Relaxed structures from a DFT study of W at the coincidence interface of Ru(0001) with Ti(0001)

They can include metastable forms and reference structures, such as a clean host or a free molecule. Learned potentials proposed many of the starting structures, and made any amorphous part.

A periodic cell (Ru95Ti52W), relaxed in r2SCAN with the first 29 atoms held:
148
Lattice="10.8168 0 0 -5.4084 9.3676 0 -5.4084 3.1225 21.8611" pbc="T T T"
Ti -4.581 6.018 18.827
Ti 5.49 3.174 18.908
Ti -2.504 3.744 18.884
Ti 0.239 4.628 18.886
Ti 3.228 5.356 18.884
Ti -1.746 6.794 18.908
Ti 1.175 7.486 18.897
Ti -6.671 8.085 18.908
Ti -3.651 8.953 18.884
Ti -0.779 9.666 18.897
Ti -8.731 10.269 18.897
Ti -5.787 10.888 18.886
Ti -2.787 11.906 18.886
Ru 3.575 4.398 21.034
Ru -4.574 4.484 21.018
Ru -1.848 4.523 21.034
Ru -5.912 6.779 21.018
Ru -3.257 6.791 21.018
Ru -0.455 6.775 21.002
Ru 2.245 6.794 21.012
Ru -4.653 9.132 21.034
Ru -1.913 9.085 21.012
Ru 0.827 9.14 21.046
Ru -7.3 9.213 21.002
Ru -0.58 11.433 21.002
Ru -8.667 11.541 21.012
Ru 0.93 4.431 21.095
Ru -3.303 11.407 21.095
Ru -5.962 11.584 21.095
Ru -0.527 2.112 1.318
Ru 2.18 2.115 1.318
Ru 4.904 2.116 1.34
Ru 7.609 2.123 1.348
Ru 3.544 4.439 1.312
Ru -1.87 4.479 1.31
Ru 0.824 4.459 1.319
Ru 6.252 4.455 1.309
Ru -3.239 6.816 1.308
Ru -0.538 6.816 1.338
Ru 2.174 6.774 1.346
Ru 4.872 6.784 1.309
Ru -4.606 9.138 1.31
Ru 3.521 9.121 1.34
Ru -1.898 9.156 1.347
Ru 0.825 9.14 1.362
Ru 0.823 1.335 3.43
Ru 3.523 1.341 3.435
Ru 8.946 1.333 3.435
Ru -0.526 3.676 3.429
Ru 2.175 3.675 3.43
Ru 4.885 3.68 3.429
Ru 7.593 3.683 3.431
Ru -1.885 6.019 3.422
Ru 0.818 6.012 3.438
Ru 3.53 6.006 3.43
Ru 6.232 6.017 3.434
Ru -3.243 8.365 3.43
Ru 4.881 8.356 3.424
Ru 6.24 1.342 3.451
Ru 2.179 8.35 3.454
Ru -0.537 8.361 3.454
Ru -0.529 2.115 5.584
Ru 2.173 2.115 5.586
Ru 4.874 2.104 5.582
Ru 7.573 2.108 5.591
Ru 6.228 4.449 5.572
Ru -1.875 4.455 5.575
Ru 0.824 4.457 5.588
Ru 3.517 4.464 5.579
Ru -3.219 6.794 5.559
Ru -0.518 6.793 5.591
Ru 2.175 6.804 5.597
Ru 4.869 6.804 5.56
Ru -4.579 9.148 5.578
Ru -1.875 9.139 5.593
Ru 0.825 9.141 5.589
Ru 3.524 9.153 5.586
Ru 0.822 1.332 7.7
Ru 3.514 1.313 7.702
Ru 6.216 1.337 7.722
Ru -1.901 1.353 7.706
Ru -3.243 3.668 7.687
Ru -0.538 3.676 7.695
Ru 2.169 3.677 7.698
Ru 4.847 3.662 7.69
Ru -4.59 6.029 7.673
Ru -1.864 6 7.678
Ru 0.844 6.021 7.714
Ru 3.539 6.039 7.687
Ru -3.224 8.339 7.67
Ru -0.521 8.345 7.714
Ru -5.936 8.383 7.662
Ru 2.184 8.374 7.715
W 6.091 4.454 9.745
Ru -3.192 6.705 9.782
Ru 4.936 6.894 9.809
Ru -4.507 9.137 9.839
Ru 0.822 9.148 9.837
Ru -0.513 2.128 9.859
Ru 2.148 2.133 9.863
Ru 4.797 2.096 9.871
Ru 7.51 2.14 9.908
Ru -1.898 4.395 9.864
Ru 0.796 4.425 9.861
Ru 3.454 4.523 9.873
Ru -0.505 6.733 9.873
Ru 2.235 6.853 9.89
Ru -1.873 9.055 9.879
Ru 3.565 9.198 9.864
Ti -1.966 2.149 11.992
Ti 3.862 3.551 12.013
Ti -1.213 5.161 12.022
Ti 1.601 5.741 11.984
Ti 4.501 6.336 12.021
Ti -3.374 7.372 12.014
Ti -0.411 8.018 11.984
Ti 2.461 8.618 11.983
Ti -5.49 9.335 11.994
Ti -2.474 10.181 11.976
Ti 0.514 10.818 11.986
Ti 0.875 2.902 12.059
Ti -3.933 4.315 12.158
Ti 2.527 2.433 14.332
Ti 5.419 3.139 14.311
Ti -2.425 3.819 14.33
Ti 0.409 4.584 14.333
Ti 3.29 5.279 14.312
Ti -4.564 6.036 14.297
Ti -1.671 6.746 14.282
Ti 1.251 7.456 14.282
Ti -6.643 8.163 14.286
Ti -3.718 8.948 14.303
Ti -0.819 9.634 14.276
Ti 2.106 10.347 14.278
Ti -5.794 11.032 14.325
Ti 0.832 2.896 16.629
Ti 3.793 3.634 16.59
Ti -4.126 4.322 16.583
Ti -1.278 5.101 16.592
Ti 1.659 5.768 16.606
Ti -6.265 6.478 16.568
Ti -3.324 7.253 16.57
Ti -0.426 7.943 16.608
Ti 2.503 8.652 16.605
Ti -5.412 9.327 16.581
Ti -2.494 10.12 16.604
Ti 0.43 10.826 16.61
Ti -7.466 11.527 16.61

A slab (Ru95Ti52W, net moment 14.4 μB), relaxed in r2SCAN with the first 29 atoms held:
148
Lattice="10.8168 0 0 -5.4084 9.3676 0 0 0 32.56" pbc="T T F"
Ti 4.628 0.299 13.322
Ti 7.493 0.902 13.322
Ti -0.381 1.521 13.312
Ti 2.62 2.539 13.312
Ti 5.489 3.175 13.334
Ti 8.312 3.745 13.309
Ti 0.238 4.629 13.312
Ti 3.227 5.357 13.309
Ti 6.235 6.019 13.253
Ti -1.747 6.795 13.334
Ti 1.174 7.487 13.322
Ti 4.145 8.086 13.334
Ti -3.652 8.955 13.309
Ru 4.827 2.066 15.428
Ru 7.557 2.175 15.438
Ru 6.242 4.485 15.444
Ru -3.258 6.792 15.444
Ru -0.456 6.776 15.428
Ru 2.244 6.795 15.438
Ru 4.903 6.78 15.444
Ru -1.915 9.086 15.438
Ru 3.516 9.214 15.428
Ru 2.104 2.04 15.521
Ru -0.555 2.217 15.521
Ru 0.929 4.432 15.521
Ru 3.573 4.399 15.46
Ru -1.849 4.524 15.46
Ru -4.655 9.133 15.46
Ru 0.826 9.141 15.472
Ti 0.001 0.017 6.497
Ti 2.918 0.746 6.514
Ti 5.831 1.45 6.514
Ti 8.747 2.163 6.514
Ti 0.833 2.894 6.509
Ti 3.74 3.613 6.497
Ti 6.66 4.336 6.497
Ti -1.244 5.052 6.496
Ti 1.65 5.775 6.514
Ti 4.575 6.495 6.497
Ti -3.329 7.221 6.497
Ti -0.417 7.946 6.513
Ti 2.491 8.654 6.513
Ti 4.573 0.254 8.681
Ti 7.491 0.975 8.68
Ti -0.401 1.691 8.681
Ti 2.492 2.43 8.681
Ti 5.401 3.14 8.66
Ti 8.319 3.852 8.661
Ti 0.405 4.564 8.681
Ti 3.327 5.3 8.661
Ti 6.24 6.018 8.658
Ti -1.664 6.729 8.659
Ti 1.248 7.456 8.68
Ti 4.168 8.183 8.66
Ti -3.741 8.9 8.661
Ti 2.9 0.755 11.046
Ti 8.756 2.172 11.045
Ti 3.793 3.635 11.023
Ti 6.681 4.321 11.013
Ti -1.294 5.093 11.023
Ti 1.647 5.76 11.046
Ti 4.545 6.482 11.012
Ti -3.333 7.251 11.012
Ti 5.395 9.327 11.024
Ti 5.83 1.466 11.055
Ti 0.829 2.895 11.071
Ti -0.436 7.941 11.054
Ti 2.498 8.645 11.055
Ru 2.172 0.526 17.627
Ru 4.871 0.538 17.594
Ru 7.577 0.572 17.597
Ru 10.275 0.573 17.625
Ru 3.521 2.879 17.627
Ru 6.209 2.894 17.602
Ru 8.915 2.915 17.631
Ru -0.506 5.243 17.622
Ru 2.205 5.249 17.632
Ru 4.88 5.236 17.61
Ru 7.588 5.241 17.606
Ru -1.866 7.561 17.601
Ru 0.842 7.582 17.593
Ru 3.538 7.603 17.602
Ru 6.232 7.583 17.606
Ru 0.824 2.897 17.652
Ru -0.541 2.119 19.73
Ru 2.175 2.103 19.721
Ru 4.886 2.107 19.704
Ru 7.575 2.12 19.716
Ru -1.879 4.47 19.721
Ru 0.832 4.462 19.721
Ru 3.538 4.454 19.733
Ru 6.236 4.454 19.709
Ru -3.23 6.801 19.714
Ru -0.522 6.806 19.709
Ru 2.188 6.812 19.708
Ru 4.877 6.804 19.709
Ru -4.591 9.136 19.72
Ru -1.878 9.128 19.713
Ru 0.824 9.141 19.713
Ru 3.521 9.147 19.712
Ru 2.175 0.555 21.87
Ru 4.878 0.555 21.863
Ru 7.58 0.557 21.866
Ru 10.289 0.556 21.873
Ru 0.828 2.9 21.862
Ru 3.527 2.887 21.864
Ru 6.224 2.902 21.868
Ru 8.934 2.901 21.873
Ru -0.526 5.238 21.87
Ru 2.169 5.245 21.864
Ru 4.889 5.246 21.864
Ru 7.581 5.239 21.871
Ru -1.881 7.578 21.875
Ru 0.827 7.581 21.863
Ru 3.53 7.579 21.868
Ru 6.231 7.58 21.871
Ru -0.527 2.118 24.009
Ru 2.162 2.11 24.021
Ru 4.893 2.109 24.017
Ru 7.58 2.118 24.006
Ru -1.881 4.463 24.019
Ru 0.813 4.45 24.021
W 3.527 4.456 24.048
Ru 6.243 4.45 24.022
Ru -3.233 6.8 24.017
Ru -0.528 6.802 24.011
Ru 2.177 6.815 24.019
Ru 4.878 6.814 24.022
Ru -4.584 9.14 24.018
Ru -1.881 9.141 24.013
Ru 0.821 9.141 24.016
Ru 3.526 9.138 24.005
Ru 4.894 0.549 26.058
Ru 2.164 0.55 26.059
Ru 7.581 0.553 26.054
Ru 10.29 0.555 26.054
Ru 0.815 2.892 26.064
Ru 3.528 2.888 26.077
Ru 6.241 2.892 26.066
Ru 8.938 2.901 26.055
Ru -0.537 5.233 26.059
Ru 2.169 5.243 26.076
Ru 4.889 5.243 26.077
Ru 7.595 5.234 26.06
Ru -1.88 7.584 26.061
Ru 0.825 7.597 26.058
Ru 3.525 7.589 26.066
Ru 6.231 7.593 26.06

A slab (Ru95Ti52W, net moment 14.3 μB), relaxed in r2SCAN with the first 29 atoms held:
148
Lattice="10.8168 0 0 -5.4084 9.3676 0 0 0 32.56" pbc="T T F"
Ti 4.628 0.299 13.322
Ti 7.493 0.902 13.322
Ti -0.381 1.521 13.312
Ti 2.62 2.539 13.312
Ti 5.489 3.175 13.334
Ti 8.312 3.745 13.309
Ti 0.238 4.629 13.312
Ti 3.227 5.357 13.309
Ti 6.235 6.019 13.253
Ti -1.747 6.795 13.334
Ti 1.174 7.487 13.322
Ti 4.145 8.086 13.334
Ti -3.652 8.955 13.309
Ru 4.827 2.066 15.428
Ru 7.557 2.175 15.438
Ru 6.242 4.485 15.444
Ru -3.258 6.792 15.444
Ru -0.456 6.776 15.428
Ru 2.244 6.795 15.438
Ru 4.903 6.78 15.444
Ru -1.915 9.086 15.438
Ru 3.516 9.214 15.428
Ru 2.104 2.04 15.521
Ru -0.555 2.217 15.521
Ru 0.929 4.432 15.521
Ru 3.573 4.399 15.46
Ru -1.849 4.524 15.46
Ru -4.655 9.133 15.46
Ru 0.826 9.141 15.472
Ti -0.013 0.026 6.5
Ti 2.904 0.756 6.518
Ti 5.817 1.459 6.518
Ti 8.733 2.171 6.516
Ti 0.818 2.903 6.513
Ti 3.725 3.623 6.501
Ti 6.646 4.344 6.501
Ti -1.258 5.061 6.5
Ti 1.636 5.784 6.518
Ti 4.561 6.503 6.5
Ti -3.343 7.23 6.501
Ti -0.432 7.955 6.516
Ti 2.476 8.663 6.518
Ti 4.561 0.261 8.683
Ti 7.48 0.983 8.683
Ti -0.413 1.698 8.684
Ti 2.479 2.438 8.684
Ti 5.388 3.148 8.663
Ti 8.308 3.86 8.663
Ti 0.393 4.572 8.684
Ti 3.315 5.309 8.664
Ti 6.228 6.025 8.661
Ti -1.677 6.736 8.663
Ti 1.234 7.464 8.683
Ti 4.156 8.19 8.662
Ti -3.753 8.908 8.664
Ti 2.893 0.759 11.046
Ti 8.749 2.176 11.046
Ti 3.787 3.639 11.026
Ti 6.675 4.325 11.013
Ti -1.299 5.097 11.025
Ti 1.641 5.764 11.046
Ti 4.54 6.486 11.014
Ti -3.339 7.255 11.014
Ti 5.388 9.331 11.025
Ti 5.824 1.47 11.056
Ti 0.823 2.899 11.072
Ti -0.442 7.945 11.056
Ti 2.492 8.649 11.056
Ru 2.174 0.527 17.63
Ru 4.87 0.538 17.598
Ru 7.578 0.572 17.595
Ru 10.275 0.573 17.624
Ru 0.825 2.897 17.649
Ru 3.521 2.877 17.629
Ru 6.211 2.895 17.6
Ru 8.916 2.915 17.631
Ru -0.505 5.242 17.623
Ru 2.202 5.249 17.631
Ru 4.882 5.237 17.61
Ru 7.588 5.241 17.608
Ru -1.865 7.561 17.598
Ru 0.843 7.58 17.597
Ru 3.539 7.604 17.597
Ru 6.232 7.582 17.609
Ru -0.54 2.12 19.727
Ru 2.18 2.103 19.727
Ru 4.884 2.107 19.709
Ru 7.576 2.121 19.713
Ru -1.879 4.469 19.723
Ru 0.834 4.466 19.726
Ru 3.54 4.454 19.719
Ru 6.235 4.458 19.715
Ru -3.23 6.801 19.718
Ru -0.52 6.804 19.712
Ru 2.186 6.808 19.713
Ru 4.882 6.801 19.714
Ru -4.592 9.135 19.718
Ru -1.877 9.129 19.713
Ru 0.826 9.14 19.711
Ru 3.522 9.145 19.711
Ru 2.182 0.549 21.864
Ru 4.874 0.549 21.855
Ru 7.585 0.556 21.861
Ru 10.288 0.555 21.867
Ru 0.824 2.904 21.857
Ru 3.528 2.896 21.868
Ru 6.23 2.906 21.863
Ru 8.935 2.901 21.872
Ru -0.525 5.239 21.876
Ru 2.174 5.236 21.863
Ru 4.887 5.237 21.864
Ru 7.583 5.239 21.876
Ru -1.88 7.579 21.876
Ru 0.825 7.581 21.865
Ru 3.531 7.584 21.868
Ru 6.235 7.58 21.873
Ru -0.528 2.116 24.007
Ru 2.176 2.115 24.019
Ru 4.882 2.114 24.015
Ru 7.583 2.117 24.003
Ru -1.879 4.458 24.02
Ru 0.827 4.457 24.024
Ru 3.529 4.457 24.02
Ru 6.233 4.457 24.024
Ru -3.232 6.8 24.022
Ru -0.526 6.802 24.016
Ru 2.177 6.799 24.003
Ru 4.881 6.799 24.008
Ru -4.585 9.142 24.007
Ru -1.879 9.142 24.021
Ru 0.824 9.142 24.003
Ru 3.527 9.142 24.009
Ru 7.575 0.558 26.048
Ru 10.299 0.561 26.05
W 3.531 2.896 26.048
Ru 3.527 7.569 26.049
Ru 2.169 0.528 26.069
Ru 4.89 0.526 26.069
Ru 0.797 2.904 26.068
Ru 6.264 2.904 26.071
Ru 8.939 2.899 26.062
Ru -0.51 5.232 26.068
Ru 7.571 5.23 26.069
Ru 2.157 5.259 26.07
Ru 4.904 5.258 26.07
Ru -1.878 7.601 26.069
Ru 0.824 7.583 26.061
Ru 6.234 7.58 26.062

A slab (Ru96Ti52W, net moment 9.1 μB), relaxed in r2SCAN with the first 29 atoms held:
149
Lattice="10.8168 0 0 -5.4084 9.3676 0 0 0 32.56" pbc="T T F"
Ti 4.628 0.299 13.322
Ti 7.493 0.902 13.322
Ti -0.381 1.521 13.312
Ti 2.62 2.539 13.312
Ti 5.489 3.175 13.334
Ti 8.312 3.745 13.309
Ti 0.238 4.629 13.312
Ti 3.227 5.357 13.309
Ti 6.235 6.019 13.253
Ti -1.747 6.795 13.334
Ti 1.174 7.487 13.322
Ti 4.145 8.086 13.334
Ti -3.652 8.955 13.309
Ru 4.827 2.066 15.428
Ru 7.557 2.175 15.438
Ru 6.242 4.485 15.444
Ru -3.258 6.792 15.444
Ru -0.456 6.776 15.428
Ru 2.244 6.795 15.438
Ru 4.903 6.78 15.444
Ru -1.915 9.086 15.438
Ru 3.516 9.214 15.428
Ru 2.104 2.04 15.521
Ru -0.555 2.217 15.521
Ru 0.929 4.432 15.521
Ru 3.573 4.399 15.46
Ru -1.849 4.524 15.46
Ru -4.655 9.133 15.46
Ru 0.826 9.141 15.472
W 7.309 1.976 4.918
Ti 3.84 3.609 6.444
Ti 6.726 4.151 6.434
Ti -1.29 4.967 6.431
Ti -0.417 7.948 6.43
Ti 2.434 8.916 6.427
Ti -5.396 9.36 6.421
Ti 2.857 0.743 6.502
Ti 0.919 2.928 6.49
Ti 1.606 5.806 6.53
Ti 4.511 6.498 6.504
Ti -3.272 7.201 6.494
Ti 5.833 1.453 6.766
Ti 8.777 2.158 6.806
Ti 6.237 6.002 8.597
Ti -1.58 6.701 8.622
Ti 1.267 7.536 8.629
Ti 4.122 8.246 8.61
Ti -3.78 8.863 8.646
Ti 4.478 0.161 8.704
Ti -0.229 1.649 8.709
Ti 2.587 2.446 8.658
Ti 0.338 4.529 8.663
Ti 3.28 5.266 8.652
Ti 5.392 3.24 8.751
Ti 8.302 3.967 8.761
Ti 7.498 0.911 8.922
Ti 2.869 0.747 11.04
Ti 5.76 1.48 11.041
Ti 8.813 2.211 11.017
Ti 3.77 3.651 11.038
Ti 6.674 4.343 11.025
Ti -1.278 5.12 11.04
Ti 1.625 5.778 11.036
Ti 4.564 6.486 10.988
Ti -3.322 7.234 10.992
Ti -0.422 7.955 11.046
Ti 5.364 9.313 11.017
Ti 0.855 2.9 11.067
Ti 2.511 8.578 11.069
Ru 2.172 0.527 17.63
Ru 4.87 0.539 17.597
Ru 7.577 0.571 17.596
Ru 10.275 0.572 17.625
Ru 0.825 2.896 17.648
Ru 3.521 2.876 17.625
Ru 6.21 2.894 17.598
Ru 8.916 2.915 17.632
Ru -0.505 5.242 17.625
Ru 2.204 5.249 17.63
Ru 4.882 5.237 17.608
Ru 7.587 5.24 17.608
Ru -1.865 7.561 17.598
Ru 0.844 7.579 17.596
Ru 3.539 7.603 17.598
Ru 6.232 7.582 17.608
Ru -0.539 2.12 19.728
Ru 2.18 2.103 19.728
Ru 4.882 2.107 19.71
Ru 7.574 2.12 19.715
Ru -1.879 4.468 19.72
Ru 0.835 4.465 19.728
Ru 3.539 4.452 19.719
Ru 6.234 4.457 19.716
Ru -3.231 6.8 19.716
Ru -0.52 6.804 19.71
Ru 2.187 6.807 19.714
Ru 4.881 6.799 19.716
Ru -4.593 9.135 19.72
Ru -1.878 9.129 19.714
Ru 0.825 9.141 19.712
Ru 3.521 9.145 19.71
Ru 2.175 0.552 21.87
Ru 4.879 0.553 21.863
Ru 7.582 0.558 21.863
Ru 10.288 0.556 21.87
Ru 0.824 2.897 21.864
Ru 3.527 2.896 21.87
Ru 6.229 2.899 21.87
Ru 8.934 2.899 21.87
Ru -0.527 5.239 21.87
Ru 2.179 5.24 21.87
Ru 4.88 5.24 21.87
Ru 7.583 5.239 21.871
Ru -1.88 7.578 21.87
Ru 0.826 7.581 21.863
Ru 3.531 7.583 21.87
Ru 6.233 7.58 21.871
Ru -0.53 2.116 24.012
Ru 2.176 2.115 24.012
Ru 4.88 2.114 24.008
Ru 7.583 2.116 24.01
Ru -1.88 4.459 24.013
Ru 0.824 4.458 24.012
Ru 3.528 4.456 24.013
Ru 6.232 4.458 24.014
Ru -3.233 6.8 24.014
Ru -0.528 6.801 24.008
Ru 2.176 6.8 24.01
Ru 4.879 6.799 24.014
Ru -4.587 9.142 24.013
Ru -1.88 9.141 24.01
Ru 0.823 9.142 24.009
Ru 3.526 9.142 24.008
Ru 2.175 0.555 26.055
Ru 4.883 0.555 26.055
Ru 7.583 0.553 26.055
Ru 10.288 0.555 26.056
Ru 0.824 2.897 26.054
Ru 3.528 2.896 26.056
Ru 6.235 2.895 26.056
Ru 8.937 2.898 26.056
Ru -0.527 5.24 26.056
Ru 2.177 5.238 26.056
Ru 4.881 5.238 26.056
Ru 7.585 5.24 26.056
Ru -1.879 7.583 26.056
Ru 0.823 7.583 26.055
Ru 3.526 7.58 26.056
Ru 6.231 7.581 26.056

A slab (Ru96Ti52W, net moment 9 μB), relaxed in r2SCAN with the first 29 atoms held:
149
Lattice="10.8168 0 0 -5.4084 9.3676 0 0 0 32.56" pbc="T T F"
Ti 4.628 0.299 13.322
Ti 7.493 0.902 13.322
Ti -0.381 1.521 13.312
Ti 2.62 2.539 13.312
Ti 5.489 3.175 13.334
Ti 8.312 3.745 13.309
Ti 0.238 4.629 13.312
Ti 3.227 5.357 13.309
Ti 6.235 6.019 13.253
Ti -1.747 6.795 13.334
Ti 1.174 7.487 13.322
Ti 4.145 8.086 13.334
Ti -3.652 8.955 13.309
Ru 4.827 2.066 15.428
Ru 7.557 2.175 15.438
Ru 6.242 4.485 15.444
Ru -3.258 6.792 15.444
Ru -0.456 6.776 15.428
Ru 2.244 6.795 15.438
Ru 4.903 6.78 15.444
Ru -1.915 9.086 15.438
Ru 3.516 9.214 15.428
Ru 2.104 2.04 15.521
Ru -0.555 2.217 15.521
Ru 0.929 4.432 15.521
Ru 3.573 4.399 15.46
Ru -1.849 4.524 15.46
Ru -4.655 9.133 15.46
Ru 0.826 9.141 15.472
W -2.736 8.706 4.915
Ti 0.836 2.909 6.431
Ti -1.289 5.135 6.438
Ti 4.539 6.515 6.421
Ti -5.157 9.333 6.403
Ti 5.751 1.375 6.457
Ti 8.79 2.177 6.53
Ti 3.77 3.674 6.483
Ti 6.644 4.24 6.486
Ti 1.609 5.736 6.511
Ti -0.614 7.996 6.456
Ti 2.498 8.712 6.51
Ti -3.353 7.22 6.729
Ti 2.909 0.767 6.823
Ti -0.33 1.643 8.633
Ti 5.364 3.051 8.646
Ti 8.327 3.925 8.643
Ti 3.32 5.359 8.644
Ti 1.23 7.46 8.621
Ti 4.218 8.213 8.599
Ti 7.478 1.033 8.665
Ti 2.449 2.593 8.721
Ti 0.333 4.527 8.651
Ti 6.13 5.915 8.666
Ti -1.592 6.708 8.744
Ti 4.681 0.212 8.791
Ti -3.825 8.897 8.895
Ti 2.939 0.806 11.02
Ti 8.774 2.182 11.033
Ti 3.807 3.665 11.021
Ti 6.673 4.304 11.007
Ti -1.286 5.073 11.041
Ti 1.633 5.753 11.028
Ti 4.547 6.513 11.001
Ti -3.332 7.186 11.004
Ti 2.483 8.628 11.033
Ti 5.32 9.344 11.039
Ti 5.853 1.479 11.068
Ti 0.826 2.876 11.061
Ti -0.423 7.923 11.063
Ru 2.172 0.527 17.631
Ru 4.87 0.539 17.596
Ru 7.577 0.572 17.596
Ru 10.275 0.573 17.627
Ru 0.825 2.896 17.648
Ru 3.521 2.876 17.625
Ru 6.209 2.894 17.598
Ru 8.915 2.915 17.63
Ru -0.506 5.242 17.624
Ru 2.203 5.249 17.63
Ru 4.882 5.237 17.608
Ru 7.587 5.241 17.608
Ru -1.865 7.561 17.599
Ru 0.844 7.58 17.596
Ru 3.539 7.603 17.598
Ru 6.231 7.582 17.609
Ru -0.539 2.12 19.729
Ru 2.179 2.104 19.728
Ru 4.882 2.107 19.71
Ru 7.574 2.121 19.714
Ru -1.88 4.468 19.72
Ru 0.834 4.466 19.727
Ru 3.538 4.453 19.72
Ru 6.234 4.457 19.716
Ru -3.231 6.8 19.716
Ru -0.52 6.804 19.71
Ru 2.187 6.807 19.714
Ru 4.88 6.8 19.716
Ru -4.593 9.136 19.72
Ru -1.878 9.129 19.715
Ru 0.825 9.141 19.712
Ru 3.52 9.145 19.711
Ru 2.174 0.553 21.87
Ru 4.878 0.553 21.863
Ru 7.582 0.558 21.863
Ru 10.287 0.556 21.87
Ru 0.823 2.897 21.865
Ru 3.527 2.897 21.87
Ru 6.228 2.899 21.87
Ru 8.934 2.9 21.87
Ru -0.528 5.239 21.87
Ru 2.178 5.24 21.87
Ru 4.88 5.241 21.871
Ru 7.582 5.239 21.871
Ru -1.881 7.578 21.871
Ru 0.826 7.582 21.863
Ru 3.53 7.583 21.87
Ru 6.233 7.58 21.871
Ru -0.53 2.116 24.012
Ru 2.175 2.115 24.012
Ru 4.88 2.114 24.008
Ru 7.582 2.116 24.01
Ru -1.881 4.459 24.013
Ru 0.824 4.458 24.012
Ru 3.528 4.456 24.014
Ru 6.232 4.458 24.014
Ru -3.234 6.8 24.014
Ru -0.528 6.801 24.008
Ru 2.175 6.801 24.01
Ru 4.879 6.799 24.014
Ru -4.587 9.142 24.013
Ru -1.881 9.141 24.01
Ru 0.823 9.142 24.01
Ru 3.525 9.142 24.009
Ru 2.175 0.555 26.056
Ru 4.882 0.555 26.055
Ru 7.583 0.554 26.055
Ru 10.287 0.555 26.056
Ru 0.824 2.897 26.054
Ru 3.528 2.896 26.056
Ru 6.234 2.896 26.057
Ru 8.937 2.898 26.056
Ru -0.527 5.24 26.056
Ru 2.176 5.238 26.056
Ru 4.881 5.238 26.056
Ru 7.585 5.24 26.056
Ru -1.88 7.583 26.057
Ru 0.823 7.583 26.055
Ru 3.525 7.58 26.057
Ru 6.23 7.581 26.056
